Relaxed crystal structures

KI (P63/mmc), relaxed in r2SCAN+rVV10:
{"group": "P6_3/mmc", "cell": {"a": 4.784, "c": 8.758}, "sites": [["I", "2a", 0, 0, 0], ["K", "2c", "1/3", "2/3", 0.25]]}

NH4K3I4 (I-43m), relaxed in r2SCAN+rVV10:
{"group": "I-43m", "cell": {"a": 8.508}, "sites": [["N", "2a", 0, 0, 0], ["K", "6b", 0, 0.5, 0.5], ["H", "8c", 0.0701, 0.0701, 0.0701], ["I", "8c", 0.247, 0.247, 0.247]]}

Rb4K4I7Br (P-43m), relaxed in r2SCAN+rVV10:
{"group": "P-43m", "cell": {"a": 8.551}, "sites": [["Br", "1a", 0, 0, 0], ["I", "1b", 0.5, 0.5, 0.5], ["I", "3c", 0, 0.5, 0.5], ["I", "3d", 0.5, 0, 0], ["K", "4e", 0.2482, 0.2482, 0.2482], ["Rb", "4e", 0.7542, 0.7542, 0.7542]]}

RbKI2 (Fm-3m), relaxed in r2SCAN:
{"group": "Fm-3m", "cell": {"a": 8.732}, "sites": [["K", "4a", 0, 0, 0], ["Rb", "4b", 0.5, 0.5, 0.5], ["I", "8c", 0.25, 0.25, 0.25]]}
